Relaxed structures from a DFT study of interstitial H in amorphous In-Ga-Zn oxide (In:Ga:Zn = 5:1:6)

They can include metastable forms and reference structures, such as a clean host or a free molecule. Learned potentials proposed many of the starting structures, and made any amorphous part.

A periodic cell (Ga6HIn30O90Zn36, charge -1), relaxed in HSE06:
163
Lattice="12.7773 0 0 0 12.7773 0 0 0 12.7773" pbc="T T T"
In 1.854 4.706 0.05
O 12.501 4.021 0.136
O 0.981 6.618 0.121
Zn 5.101 8.682 0.078
O 11.603 8.436 0.18
O 7.69 0.164 0.302
Zn 4.303 12.027 0.372
In 0.909 8.674 0.631
Zn 9.084 11.525 0.682
O 4.315 4.054 0.751
O 7.797 6.974 0.784
In 8.463 5.081 0.872
Zn 5.159 2.363 1.08
O 9.123 9.664 1.074
O 2.638 12.604 1.35
O 10.251 1.795 1.494
O 10.493 5.505 1.513
Zn 11.813 12.72 1.492
O 6.913 2.349 1.718
In 2.073 1.902 1.796
O 12.688 10.738 1.757
In 11.523 3.356 1.866
O 5.605 8.778 1.952
O 5.449 11.975 2.025
Zn 6.903 0.453 2.113
O 2.058 4.193 2.122
In 10.977 9.555 2.077
O 0.07 1.582 2.245
O 4.552 6.338 2.309
O 10.194 11.886 2.298
In 6.519 6.944 2.446
O 1.978 8.768 2.396
Ga 3.864 4.685 2.462
Zn 3.808 8.177 2.617
O 7.484 4.992 2.707
O 3.948 1.858 2.754
O 12.247 7.636 2.753
Zn 6.005 10.332 3.07
Zn 1.233 10.567 3.148
Ga 11.221 6.176 3.163
In 3.735 12.381 3.302
Zn 9.815 1.215 3.367
Zn 7.452 3.094 3.364
O 12.054 4.549 3.448
O 8.031 0.384 3.687
O 4.114 10.339 3.76
Zn 1.12 4.18 3.889
O 9.329 3.124 4.006
Zn 9.128 11.358 3.96
O 1.63 12.282 4.121
Zn 0.174 0.976 4.157
O 4.059 4.218 4.217
In 1.151 7.588 4.166
O 10.44 9.627 4.207
O 7.527 10.162 4.273
Zn 8.357 5.456 4.388
O 9.926 6.581 4.386
O 7.27 7.213 4.364
O 3.337 7.526 4.487
Zn 8.828 8.474 4.47
O 1.443 2.407 4.55
Ga 4.543 2.416 4.601
O 4.909 0.496 4.819
O 11.15 0.888 4.823
O 1.001 9.668 4.931
O 6.375 2.707 4.978
O 1.561 5.619 5.086
In 3.74 9.301 5.502
In 7.183 0.693 5.566
O 12.326 7.264 5.601
In 3.583 5.72 5.731
In 11.881 9.293 5.799
O 8.918 11.899 5.92
In 9.886 3.236 5.957
Zn 10.678 6.404 6.235
In 1.363 11.561 6.157
Ga 1.976 2.304 6.281
O 8.383 4.886 6.308
O 3.79 2.435 6.351
O 5.583 5.617 6.459
In 6.865 7.188 6.455
O 8.571 8.469 6.491
In 7.479 10.36 6.474
O 3.279 11.009 6.519
Zn 4.365 12.58 6.538
Zn 0.343 5.345 6.614
Zn 6.748 3.743 6.657
O 11.283 4.574 6.714
O 5.604 8.909 6.66
O 12.081 11.275 6.722
In 10.609 12.742 6.683
O 8.12 2.047 6.914
O 6.324 12.063 6.914
O 1.421 0.71 7.028
O 2.839 8.005 7.038
O 1.052 3.504 7.326
O 10.694 1.945 7.464
O 3.272 5.052 7.722
O 12.673 8.884 7.769
Zn 8.898 5.381 8.201
O 10.29 6.822 8.155
Ga 1.378 7.909 8.182
Zn 4.43 2.424 8.277
O 4.267 0.451 8.406
In 12.293 2.696 8.409
Zn 5.039 5.33 8.415
O 0.687 6.197 8.445
In 4.328 8.581 8.375
O 5.97 3.594 8.539
O 8.004 10.142 8.537
O 7.498 6.784 8.622
In 8.938 8.308 8.708
Zn 12.621 10.547 8.686
Zn 5.67 11.944 8.772
In 8.893 1.781 8.854
O 1.623 11.182 8.867
O 9.826 12.704 8.883
In 2.143 0.414 9.049
In 1.968 4.433 9.19
O 8.931 3.837 9.318
Zn 11.786 6.601 9.446
O 4.655 10.331 9.366
O 4.83 6.933 9.479
O 2.906 2.452 9.576
O 0.153 1.084 9.668
O 2.431 8.436 9.685
O 0.078 3.839 10.016
O 11.344 10.742 10.073
In 8.997 11.114 10.061
Zn 7.098 3.73 10.282
H 12.329 8.008 10.302
Zn 6.545 6.92 10.446
O 6.83 11.876 10.419
In 2.779 10.455 10.538
O 7.607 1.802 10.647
In 11.42 12.745 10.622
O 9.337 9.006 10.715
Zn 3.16 7.015 10.776
Zn 5.933 10.186 10.85
Zn 10.197 4.07 10.853
O 10.702 2.09 10.985
O 2.765 5.12 11.005
O 10.796 5.858 10.973
Zn 11.293 9.054 11.109
O 2.633 12.585 11.096
Zn 3.343 1.66 11.343
O 6.49 5.186 11.323
O 6.657 8.569 11.502
Ga 6.642 0.518 11.577
In 0.067 2.365 11.566
O 9.691 12.26 11.719
O 1.417 10.138 12.079
O 4.42 10.415 12.123
O 5.015 1.065 12.274
O 8.937 3.701 12.33
Zn 4.904 5.45 12.342
O 12.542 0.339 12.432
O 4.063 7.164 12.433
In 9.176 1.647 12.479
O 1.999 2.504 12.523
Zn 8.372 8.517 12.499
In 11.739 6.243 12.731
Zn 1.379 11.995 12.659

A periodic cell (Ga6In30O90Zn36), relaxed in r2SCAN:
162
Lattice="12.7773 0 0 0 12.7773 0 0 0 12.7773" pbc="T T T"
In 1.862 4.723 0.012
O 12.45 4.048 0.078
O 0.983 6.641 0.085
O 11.621 8.411 0.09
Zn 5.073 8.71 0.075
O 7.639 0.099 0.274
Zn 4.25 12.027 0.344
In 0.912 8.71 0.637
O 4.312 4.061 0.689
In 8.332 5.127 0.742
Zn 9.062 11.526 0.68
O 7.758 7.049 0.787
Zn 5.142 2.36 1.045
O 9.186 9.66 1.001
O 2.582 12.611 1.305
Zn 11.708 0.08 1.412
O 10.24 1.69 1.445
O 10.43 5.542 1.469
O 6.939 2.347 1.605
O 12.743 10.636 1.69
In 2.028 1.917 1.758
In 11.373 3.395 1.801
O 5.603 8.811 1.935
O 5.409 11.978 1.988
Zn 6.862 0.451 2.073
O 2.055 4.196 2.08
In 10.984 9.571 2.117
O 0.014 1.627 2.219
O 4.537 6.352 2.227
O 10.229 11.833 2.291
Ga 3.861 4.689 2.412
O 1.984 8.74 2.418
In 6.504 6.976 2.469
Zn 3.821 8.205 2.611
O 3.945 1.859 2.694
O 7.442 5.002 2.652
O 12.203 7.678 2.722
Ga 11.186 6.197 3.104
Zn 5.988 10.366 3.061
Zn 1.197 10.563 3.163
Zn 9.789 1.192 3.337
Zn 7.448 3.101 3.267
In 3.686 12.384 3.267
O 12.02 4.565 3.39
O 8.018 0.357 3.625
O 4.084 10.337 3.72
Zn 1.071 4.169 3.813
O 9.345 3.141 3.884
Zn 9.097 11.337 3.937
Zn 0.137 0.989 4.119
In 1.164 7.586 4.141
O 1.577 12.286 4.106
O 4.114 4.214 4.156
O 10.418 9.626 4.237
Zn 8.355 5.422 4.333
O 7.506 10.138 4.253
O 9.926 6.561 4.381
O 7.282 7.194 4.377
O 1.456 2.402 4.471
Ga 4.576 2.411 4.533
O 3.406 7.523 4.482
Zn 8.838 8.445 4.47
O 4.926 0.493 4.76
O 11.109 0.975 4.83
O 6.412 2.701 4.898
O 0.973 9.655 4.949
O 1.6 5.607 4.981
In 7.171 0.673 5.529
In 3.744 9.32 5.493
O 12.354 7.213 5.613
In 3.638 5.699 5.657
In 11.848 9.245 5.835
In 9.924 3.176 5.857
O 8.883 11.895 5.885
Ga 2.01 2.303 6.201
Zn 10.678 6.325 6.205
In 1.346 11.561 6.17
O 3.829 2.432 6.304
O 8.444 4.834 6.253
O 5.651 5.547 6.437
Zn 0.394 5.362 6.501
In 6.888 7.173 6.47
O 8.623 8.444 6.491
In 7.462 10.331 6.471
O 3.293 11.056 6.477
Zn 4.361 12.629 6.489
Zn 6.77 3.718 6.607
O 11.365 4.483 6.698
O 5.602 8.883 6.661
O 12.051 11.249 6.733
In 10.578 12.719 6.672
O 8.072 2.047 6.901
O 6.298 12.045 6.894
O 1.36 0.755 6.981
O 2.772 8.073 7.02
O 1.129 3.539 7.248
O 10.636 1.92 7.449
O 3.295 5.12 7.659
O 12.538 8.825 7.872
O 10.312 6.684 8.122
In 12.296 2.733 8.236
Zn 8.835 5.335 8.155
Ga 1.324 7.922 8.164
Zn 4.44 2.423 8.256
O 4.234 0.466 8.37
Zn 5.053 5.328 8.383
O 0.707 6.177 8.38
In 4.302 8.54 8.368
O 7.979 10.071 8.527
O 5.966 3.595 8.556
O 7.514 6.774 8.632
In 9.034 8.264 8.703
Zn 12.596 10.554 8.669
Zn 5.608 11.93 8.725
O 1.598 11.191 8.755
In 8.881 1.797 8.852
O 9.786 12.678 8.865
In 2.106 0.442 9.003
In 1.986 4.439 9.113
O 8.879 3.854 9.342
Zn 11.795 5.977 9.275
O 4.607 10.324 9.333
O 2.886 2.476 9.535
O 4.842 6.899 9.495
O 0.129 1.165 9.615
O 2.376 8.417 9.682
O 12.716 3.962 9.867
In 8.888 11.127 10.04
O 11.357 10.741 10.081
Zn 7.042 3.75 10.276
Zn 6.565 6.918 10.445
O 6.769 11.883 10.373
In 2.733 10.465 10.492
In 11.377 0.006 10.556
O 7.575 1.824 10.691
O 9.325 9.024 10.715
Zn 10.177 4.095 10.834
Zn 3.133 7.006 10.765
Zn 5.882 10.178 10.816
O 10.633 2.086 10.901
O 2.708 5.131 10.937
O 10.793 5.923 10.897
O 2.573 12.594 11.046
Zn 3.298 1.667 11.311
Zn 11.139 9.398 11.382
In 0.012 2.424 11.478
O 6.64 5.206 11.46
O 6.628 8.582 11.481
Ga 6.578 0.506 11.56
O 9.673 12.231 11.699
O 1.328 10.151 11.998
O 4.369 10.416 12.098
O 4.954 1.061 12.25
O 12.5 0.369 12.381
In 9.107 1.629 12.44
O 9.137 3.701 12.426
Zn 4.997 5.532 12.435
O 4.065 7.178 12.4
O 1.947 2.526 12.459
Zn 8.331 8.542 12.474
Zn 1.309 11.996 12.636
In 11.73 6.231 12.701

A periodic cell (Ga6HIn30O90Zn36, charge +1), relaxed in r2SCAN:
163
Lattice="12.7773 0 0 0 12.7773 0 0 0 12.7773" pbc="T T T"
In 2.001 4.592 0.045
O 11.832 8.283 0.071
Zn 5.07 8.633 0.089
O 12.53 3.99 0.164
O 7.648 0.141 0.27
Zn 4.226 12.019 0.327
In 1.18 8.481 0.487
O 9.59 9.765 0.462
Zn 9.129 11.624 0.598
In 8.4 5.179 0.684
O 4.303 4.092 0.818
O 7.867 7.129 0.864
Zn 5.084 2.339 1.097
O 2.567 12.549 1.347
O 10.215 1.761 1.363
O 10.484 5.531 1.411
Zn 11.716 0.017 1.473
O 12.594 10.931 1.611
O 6.854 2.291 1.699
In 11.391 3.362 1.849
In 1.993 1.863 1.86
In 11.174 9.394 1.873
O 5.558 8.773 1.953
O 5.393 11.973 1.993
Zn 6.89 0.404 2.084
O 2.008 4.184 2.154
O 12.752 1.609 2.27
O 1.947 8.962 2.32
O 10.042 12.042 2.277
In 6.432 6.909 2.422
Ga 3.783 4.737 2.514
O 4.431 6.409 2.536
O 7.463 4.995 2.565
Zn 3.72 8.286 2.697
O 3.895 1.861 2.773
O 12.304 7.587 2.781
Zn 5.949 10.348 3.022
Zn 1.172 10.739 2.974
Ga 11.194 6.149 3.059
Zn 9.71 1.151 3.253
Zn 7.414 3.135 3.268
In 3.696 12.379 3.284
O 11.981 4.525 3.439
O 7.968 0.267 3.739
O 10.217 9.483 3.714
O 9.311 3.127 3.826
O 4.093 10.334 3.769
Zn 9.038 11.242 3.772
Zn 1.056 4.273 3.903
O 1.592 12.414 4.062
Zn 0.081 1.084 4.184
O 7.453 10.099 4.2
O 3.89 4.245 4.283
Zn 8.418 5.359 4.289
O 9.946 6.561 4.327
O 7.243 7.09 4.33
Zn 8.747 8.339 4.294
In 0.922 7.827 4.413
O 1.375 2.487 4.595
Ga 4.441 2.458 4.598
O 3.1 7.662 4.556
O 0.581 9.96 4.73
O 4.858 0.527 4.826
O 11.037 1.056 4.868
O 6.308 2.783 4.926
O 1.323 5.758 5.157
In 6.976 0.788 5.471
In 11.321 9.778 5.519
In 3.813 9.345 5.56
In 3.425 5.818 5.717
In 10.037 3.114 5.773
O 9.558 11.149 5.782
O 12.147 7.916 5.97
Zn 10.772 6.567 6.146
In 1.265 11.575 6.054
O 8.339 4.72 6.195
Ga 1.97 2.264 6.298
O 3.785 2.44 6.39
O 5.474 5.65 6.411
In 6.876 7.138 6.411
O 8.617 8.385 6.375
In 7.575 10.297 6.356
Zn 6.567 3.931 6.502
O 11.211 4.681 6.525
O 3.191 11.046 6.478
Zn 4.344 12.544 6.519
In 10.45 0.023 6.696
O 8.492 1.557 6.692
Zn 0.298 5.124 6.676
O 5.602 8.855 6.662
O 6.408 11.994 6.789
O 12.078 11.269 6.922
O 1.423 0.671 7.048
O 2.747 8.113 7.121
O 1.067 3.439 7.395
O 10.79 2.026 7.51
O 3.198 5.197 7.734
Zn 8.955 5.318 7.989
O 10.282 6.792 8.084
Zn 4.508 2.31 8.286
O 4.355 0.351 8.382
O 5.995 3.567 8.447
Zn 5.002 5.274 8.373
O 0.682 6.074 8.433
Ga 1.495 7.726 8.384
In 4.393 8.486 8.419
O 7.956 10.121 8.442
O 7.512 6.719 8.54
In 12.401 2.525 8.554
In 8.939 8.281 8.622
Zn 12.558 10.565 8.724
Zn 5.78 11.817 8.662
In 8.969 1.807 8.803
O 9.827 12.67 8.809
O 1.616 11.025 8.876
In 2.213 0.265 9.029
O 8.906 3.86 9.234
In 2.059 4.326 9.224
O 12.693 8.527 9.153
Zn 11.764 6.453 9.276
O 4.687 10.29 9.333
O 2.962 2.345 9.54
O 4.904 6.821 9.515
O 0.267 0.949 9.741
O 2.575 8.296 9.826
H 0.263 8.739 10.039
In 8.933 11.119 9.984
O 0.195 3.782 10.101
Zn 7.123 3.754 10.21
O 11.288 10.699 10.165
Zn 6.646 6.871 10.392
O 6.824 11.853 10.386
In 2.827 10.4 10.547
O 7.589 1.817 10.61
O 9.245 8.979 10.612
In 11.414 12.733 10.598
Zn 10.244 4.104 10.718
O 10.714 2.116 10.783
O 10.876 5.905 10.856
Zn 3.291 6.869 10.855
Zn 5.926 10.177 10.862
O 3.026 4.944 11.008
O 2.653 12.501 11.122
Zn 3.328 1.588 11.331
O 6.672 5.18 11.419
Ga 6.609 0.511 11.543
O 6.591 8.515 11.475
In 0.079 2.315 11.641
Zn 10.924 9.397 11.57
O 9.624 12.371 11.604
O 1.344 10.054 11.973
O 4.406 10.359 12.135
O 4.99 1.053 12.273
In 9.139 1.683 12.347
O 9.088 3.759 12.261
Zn 4.981 5.348 12.297
O 12.505 0.336 12.428
Zn 8.306 8.534 12.408
O 2.039 2.432 12.562
In 11.851 6.089 12.645
O 4.095 7.044 12.561
O 1.126 6.492 12.665
Zn 1.266 11.874 12.704

A periodic cell (Ga6HIn30O90Zn36, charge +1), relaxed in HSE06:
163
Lattice="12.7773 0 0 0 12.7773 0 0 0 12.7773" pbc="T T T"
In 1.984 4.592 0.02
O 12.544 3.993 0.117
O 11.847 8.305 0.062
Zn 5.074 8.643 0.073
O 7.676 0.176 0.281
In 1.192 8.502 0.449
Zn 4.287 12.012 0.359
O 9.599 9.756 0.47
Zn 9.14 11.621 0.583
In 8.482 5.182 0.743
O 4.307 4.071 0.809
O 7.869 7.103 0.848
Zn 5.111 2.328 1.103
O 2.607 12.549 1.324
O 10.213 1.838 1.416
O 10.529 5.555 1.409
Zn 11.743 12.76 1.476
O 12.588 10.908 1.636
O 6.863 2.289 1.74
In 2.029 1.845 1.805
In 11.512 3.34 1.825
O 5.565 8.759 1.943
In 11.187 9.377 1.872
O 5.439 11.983 2.021
Zn 6.95 0.411 2.13
O 2.004 4.168 2.115
O 0.026 1.58 2.238
O 1.992 8.965 2.25
O 10.027 12.078 2.251
In 6.447 6.91 2.405
Ga 3.77 4.723 2.492
O 4.464 6.377 2.498
O 7.511 5.005 2.587
Zn 3.723 8.24 2.674
O 3.89 1.855 2.77
O 12.318 7.585 2.811
Zn 5.965 10.325 3.03
Zn 1.21 10.689 2.954
Ga 11.217 6.14 3.074
Zn 9.772 1.164 3.323
Zn 7.425 3.148 3.3
In 3.729 12.374 3.287
O 12.007 4.514 3.416
O 10.239 9.493 3.71
O 8 0.289 3.82
O 4.119 10.328 3.772
Zn 9.094 11.278 3.804
Zn 1.086 4.241 3.899
O 9.282 3.064 3.979
O 1.657 12.348 4.048
Zn 0.142 1.009 4.151
O 7.488 10.132 4.207
O 3.817 4.245 4.262
Zn 8.39 5.446 4.301
O 9.966 6.565 4.333
O 7.226 7.14 4.309
Zn 8.738 8.384 4.311
In 0.917 7.783 4.448
O 3.085 7.627 4.541
O 1.37 2.454 4.588
Ga 4.41 2.473 4.599
O 0.614 9.912 4.723
O 4.845 0.538 4.841
O 11.135 0.776 4.819
O 6.253 2.821 4.898
O 1.312 5.731 5.166
In 6.948 0.853 5.489
In 3.833 9.299 5.527
In 11.36 9.754 5.492
In 3.42 5.784 5.722
O 9.609 11.119 5.827
In 9.842 3.266 5.921
O 12.141 7.9 5.975
In 1.322 11.516 6.029
O 8.286 4.901 6.236
Zn 10.73 6.59 6.185
Ga 1.941 2.236 6.293
O 3.747 2.454 6.381
O 5.455 5.63 6.408
In 6.86 7.104 6.405
O 8.572 8.382 6.383
In 7.596 10.318 6.35
O 3.229 10.984 6.471
Zn 4.347 12.511 6.515
Zn 6.65 3.813 6.592
O 11.169 4.7 6.62
O 5.59 8.828 6.648
Zn 0.28 5.112 6.684
In 10.644 12.706 6.697
O 8.092 2.021 6.834
O 6.462 12.033 6.789
O 12.156 11.188 6.925
O 1.445 0.613 7
O 2.737 8.097 7.114
O 10.688 1.974 7.411
O 0.993 3.384 7.378
O 3.146 5.158 7.721
Zn 8.917 5.383 8.093
O 10.257 6.853 8.121
Zn 4.475 2.308 8.271
Zn 4.958 5.271 8.346
O 4.341 0.347 8.364
O 0.661 6.07 8.435
Ga 1.511 7.696 8.393
In 4.378 8.506 8.393
O 7.947 10.15 8.431
In 12.274 2.537 8.504
O 5.943 3.578 8.505
O 7.491 6.762 8.564
In 8.896 8.318 8.624
Zn 5.781 11.836 8.659
O 9.778 12.692 8.74
In 8.867 1.794 8.787
Zn 12.604 10.535 8.761
O 1.65 11.027 8.874
In 2.175 0.275 9.003
O 8.927 3.854 9.243
In 2 4.287 9.198
O 12.727 8.512 9.2
Zn 11.749 6.486 9.286
O 4.703 10.287 9.323
O 2.922 2.326 9.523
O 4.881 6.837 9.468
O 0.187 0.944 9.645
O 2.583 8.302 9.819
O 0.125 3.748 10.041
In 8.938 11.144 9.955
H 0.335 8.711 10.068
O 11.286 10.733 10.147
Zn 7.108 3.752 10.224
Zn 6.598 6.878 10.393
O 6.833 11.867 10.387
In 2.851 10.415 10.53
O 7.6 1.819 10.613
O 9.237 9.025 10.598
In 11.4 12.747 10.612
Zn 10.23 4.103 10.746
Zn 3.314 6.843 10.817
Zn 5.936 10.185 10.848
O 10.721 2.111 10.851
O 10.894 5.901 10.877
O 2.918 4.95 10.967
O 2.628 12.516 11.075
Zn 3.339 1.574 11.314
O 6.631 5.19 11.389
O 6.599 8.528 11.475
Ga 6.638 0.518 11.551
In 0.081 2.314 11.595
Zn 10.914 9.424 11.564
O 9.61 12.373 11.581
O 1.367 10.069 11.947
O 4.421 10.38 12.121
O 5.008 1.045 12.265
O 9.029 3.768 12.261
O 12.519 0.339 12.407
In 9.159 1.704 12.393
Zn 5.009 5.364 12.354
Zn 8.309 8.533 12.406
O 2.029 2.43 12.525
O 4.106 7.049 12.527
In 11.868 6.115 12.645
Zn 1.315 11.906 12.649
O 1.123 6.501 12.716

A periodic cell (Ga6HIn30O90Zn36, charge +1), relaxed in r2SCAN:
163
Lattice="12.7773 0 0 0 12.7773 0 0 0 12.7773" pbc="T T T"
O 12.444 4.03 0.143
O 1.068 6.525 0.086
O 11.857 8.397 0.131
Zn 5.152 8.786 0.099
O 7.616 0.024 0.289
Zn 4.321 12.057 0.391
In 1.165 8.55 0.468
O 4.264 4.064 0.634
O 9.603 9.728 0.595
In 8.328 5.207 0.73
Zn 9.127 11.578 0.667
O 7.896 7.182 0.934
Zn 5.17 2.393 1.013
O 2.627 12.635 1.281
Zn 11.803 0.022 1.416
O 10.307 1.502 1.362
O 6.972 2.339 1.546
O 10.457 5.588 1.529
In 2.031 1.923 1.749
O 12.656 10.93 1.698
In 11.177 3.381 1.783
O 5.575 8.811 2.004
Zn 6.879 0.452 2.076
O 2.059 4.189 2.103
O 4.623 6.288 2.089
In 11.114 9.552 2.102
O 5.419 11.976 2.061
O 0.018 1.664 2.197
O 2.013 8.786 2.35
Ga 3.87 4.642 2.398
O 10.092 11.795 2.387
In 6.55 7.003 2.54
Zn 3.812 8.095 2.557
O 3.972 1.912 2.691
O 7.473 5.019 2.668
O 12.253 7.611 2.775
Zn 1.257 10.592 2.997
Zn 9.76 1.01 3.243
Zn 7.492 3.086 3.22
Ga 11.192 6.161 3.172
Zn 5.938 10.365 3.157
In 3.705 12.473 3.264
O 11.906 4.452 3.511
O 9.461 3.046 3.598
O 7.942 0.334 3.688
Zn 1.018 4.172 3.79
O 4.076 10.458 3.878
O 1.571 12.357 3.948
Zn 9.03 11.268 3.974
Zn 0.131 1.094 4.064
O 4.208 4.263 4.134
In 1.181 7.583 4.136
O 10.435 9.556 4.209
O 7.499 10.04 4.281
Zn 8.313 5.385 4.415
O 3.413 7.507 4.442
O 1.466 2.439 4.521
O 9.931 6.505 4.462
O 7.277 7.137 4.466
Zn 8.874 8.367 4.526
Ga 4.606 2.466 4.58
O 11.119 1.092 4.844
O 6.469 2.669 4.848
O 0.932 9.709 4.817
O 4.778 0.554 4.879
O 1.627 5.586 4.965
In 10.364 3.239 5.447
In 3.696 9.301 5.525
In 7.071 0.618 5.584
O 12.411 7.236 5.641
In 3.667 5.649 5.663
In 11.867 9.26 5.808
In 1.23 11.651 5.888
O 8.865 11.873 5.916
Ga 2.063 2.337 6.237
O 8.576 4.558 6.201
O 3.862 2.672 6.35
Zn 10.762 6.34 6.255
O 5.699 5.439 6.489
In 6.851 7.138 6.548
O 8.622 8.39 6.532
In 7.464 10.265 6.489
Zn 4.231 12.476 6.508
Zn 6.81 3.62 6.639
O 11.507 4.49 6.643
Zn 0.515 5.387 6.55
O 3.039 10.959 6.64
In 10.527 0.007 6.692
O 5.555 8.818 6.676
O 12.049 11.313 6.725
O 6.159 11.861 6.797
O 1.538 0.694 6.922
O 2.747 8.084 7.025
O 7.476 1.817 7.256
O 10.437 2.059 7.334
O 1.119 3.48 7.33
O 3.221 5.296 7.682
O 12.581 8.878 7.835
H 2.277 10.899 8.03
Zn 8.857 5.23 8.078
O 10.329 6.601 8.145
In 12.138 2.817 8.227
Ga 1.322 7.914 8.196
O 4.223 0.433 8.342
Zn 4.535 2.366 8.278
Zn 4.988 5.295 8.422
O 0.68 6.192 8.43
In 4.293 8.488 8.396
O 7.971 10.032 8.549
O 7.547 6.705 8.648
In 9.059 8.205 8.718
Zn 12.556 10.569 8.663
Zn 5.66 11.953 8.689
O 5.894 3.647 8.771
O 1.687 11.136 8.817
O 9.812 12.728 8.833
In 8.779 1.83 8.861
In 2.093 0.527 8.998
In 1.982 4.405 9.119
O 4.652 10.303 9.318
O 8.831 3.88 9.428
Zn 11.796 5.966 9.374
O 0.085 1.183 9.491
O 2.926 2.474 9.543
O 4.886 6.886 9.549
O 2.405 8.43 9.701
O 12.678 3.977 9.879
In 8.945 11.132 9.992
O 11.445 10.768 10.167
O 6.811 11.921 10.313
Zn 6.993 3.804 10.395
In 11.373 0.053 10.536
Zn 6.611 6.875 10.469
In 2.909 10.473 10.602
O 9.377 9.016 10.661
Zn 6.018 10.161 10.736
O 7.579 1.873 10.807
Zn 3.171 6.97 10.76
O 10.627 2.124 10.887
Zn 10.143 4.115 10.905
O 2.716 5.123 10.91
O 10.78 5.941 10.986
O 2.57 12.598 10.988
Zn 3.33 1.66 11.313
In 12.748 2.452 11.498
O 6.672 8.561 11.5
Ga 6.593 0.482 11.571
Zn 11.042 9.495 11.603
O 9.647 12.286 11.639
O 6.718 5.269 11.689
O 1.512 10.175 12.081
O 4.553 10.498 12.092
O 12.54 0.397 12.318
O 4.967 1.053 12.255
In 9.091 1.63 12.439
O 1.945 2.493 12.438
O 4.006 7.327 12.433
Zn 8.393 8.541 12.438
Zn 1.334 12.043 12.614
O 9.331 3.706 12.656
Zn 5.016 5.708 12.664
In 1.928 4.635 12.77
In 11.786 6.206 12.766

A periodic cell (Ga6HIn30O90Zn36, charge +1), relaxed in HSE06:
163
Lattice="12.7773 0 0 0 12.7773 0 0 0 12.7773" pbc="T T T"
In 1.829 4.712 0.016
O 11.662 8.408 0.038
O 12.445 4.053 0.089
O 0.989 6.628 0.146
Zn 5.183 8.718 0.107
O 7.679 0.079 0.275
Zn 4.321 12.029 0.386
In 0.916 8.694 0.639
O 4.313 4.017 0.674
In 8.331 5.174 0.737
Zn 9.137 11.541 0.688
O 7.789 7.098 0.851
Zn 5.173 2.34 1.041
O 9.262 9.678 1.022
O 2.624 12.627 1.274
Zn 11.713 0.145 1.376
O 10.268 1.664 1.402
O 10.449 5.579 1.474
O 6.959 2.313 1.609
In 2.038 1.916 1.715
O 12.753 10.567 1.659
In 11.286 3.433 1.769
O 5.56 8.777 2.02
O 5.431 11.969 2.047
Zn 6.908 0.425 2.082
O 2.062 4.18 2.072
O 0.029 1.682 2.189
O 4.61 6.26 2.18
In 11.015 9.557 2.151
O 10.262 11.889 2.341
Ga 3.873 4.616 2.399
O 2.013 8.696 2.413
In 6.539 6.97 2.522
Zn 3.805 8.036 2.582
O 3.935 1.876 2.7
O 7.492 5.01 2.667
O 12.197 7.671 2.743
Ga 11.178 6.192 3.118
Zn 5.935 10.337 3.146
Zn 1.272 10.545 3.064
In 3.713 12.458 3.249
Zn 9.773 1.114 3.29
Zn 7.475 3.1 3.256
O 11.967 4.53 3.417
O 8 0.307 3.681
O 9.419 3.093 3.746
Zn 1.052 4.181 3.787
O 4.067 10.462 3.879
O 1.556 12.349 3.942
Zn 9.081 11.303 3.975
Zn 0.113 1.111 4.066
O 4.14 4.215 4.15
In 1.168 7.587 4.137
O 10.426 9.62 4.261
O 7.512 10.088 4.287
Zn 8.342 5.408 4.405
O 9.937 6.543 4.419
O 7.278 7.151 4.435
O 1.431 2.448 4.545
O 3.413 7.515 4.5
Zn 8.849 8.41 4.52
Ga 4.591 2.435 4.588
O 4.811 0.525 4.847
O 11.113 1.094 4.874
O 6.443 2.657 4.873
O 0.958 9.708 4.872
O 1.617 5.609 4.962
In 3.699 9.313 5.535
In 7.099 0.616 5.565
In 10.26 3.229 5.592
In 3.66 5.663 5.646
O 12.4 7.266 5.614
In 11.885 9.277 5.814
In 1.258 11.676 5.886
O 8.885 11.889 5.929
Ga 2.039 2.327 6.247
O 8.552 4.612 6.226
Zn 10.759 6.352 6.22
O 3.841 2.576 6.347
Zn 0.509 5.37 6.544
O 5.675 5.499 6.452
In 6.832 7.175 6.51
O 8.581 8.41 6.525
In 7.479 10.294 6.481
Zn 4.271 12.5 6.507
Zn 6.819 3.618 6.647
O 11.486 4.51 6.642
O 3.061 10.992 6.62
O 5.551 8.852 6.688
O 12.074 11.332 6.701
In 10.541 12.776 6.698
O 6.196 11.895 6.819
O 1.499 0.7 6.957
O 2.765 8.112 7.057
O 7.634 1.828 7.168
O 1.114 3.48 7.337
O 10.506 2.027 7.385
O 3.227 5.222 7.656
O 12.598 8.882 7.832
H 2.347 10.923 8.016
Zn 8.847 5.279 8.096
O 10.31 6.662 8.117
Ga 1.337 7.922 8.204
Zn 4.505 2.378 8.269
In 12.195 2.767 8.255
O 4.234 0.431 8.356
Zn 5.005 5.306 8.376
O 0.695 6.196 8.412
In 4.303 8.495 8.408
O 8.015 10.066 8.53
O 7.531 6.736 8.635
Zn 12.633 10.612 8.58
O 5.928 3.632 8.666
In 9.021 8.229 8.716
Zn 5.647 11.925 8.706
In 8.799 1.807 8.848
O 1.753 11.139 8.802
O 9.823 12.726 8.865
In 2.126 0.516 9.014
In 1.983 4.416 9.126
Zn 11.786 5.987 9.301
O 4.638 10.295 9.345
O 8.872 3.852 9.372
O 0.117 1.161 9.546
O 4.868 6.875 9.52
O 2.93 2.477 9.554
O 2.407 8.425 9.716
O 12.69 3.95 9.871
In 8.926 11.144 10.007
O 11.531 10.802 10.079
Zn 7.031 3.779 10.321
O 6.809 11.902 10.342
Zn 6.581 6.887 10.478
In 11.379 0.04 10.561
In 2.88 10.435 10.627
O 9.397 9.062 10.673
O 7.604 1.843 10.761
Zn 3.167 6.982 10.796
Zn 5.977 10.167 10.784
O 10.659 2.09 10.944
Zn 10.156 4.106 10.864
O 2.627 5.146 10.942
O 10.798 5.93 10.922
O 2.577 12.582 10.998
Zn 3.321 1.654 11.335
Zn 11.206 9.431 11.338
In -0.001 2.442 11.484
O 6.711 8.581 11.487
Ga 6.615 0.489 11.57
O 6.704 5.221 11.578
O 9.698 12.191 11.672
O 1.45 10.142 12.061
O 4.506 10.438 12.119
O 4.984 1.029 12.251
O 12.535 0.378 12.359
In 9.101 1.657 12.444
O 1.937 2.523 12.439
O 4.129 7.215 12.406
O 9.224 3.723 12.53
Zn 8.407 8.56 12.493
Zn 5.044 5.567 12.575
Zn 1.336 12.011 12.61
In 11.742 6.247 12.704
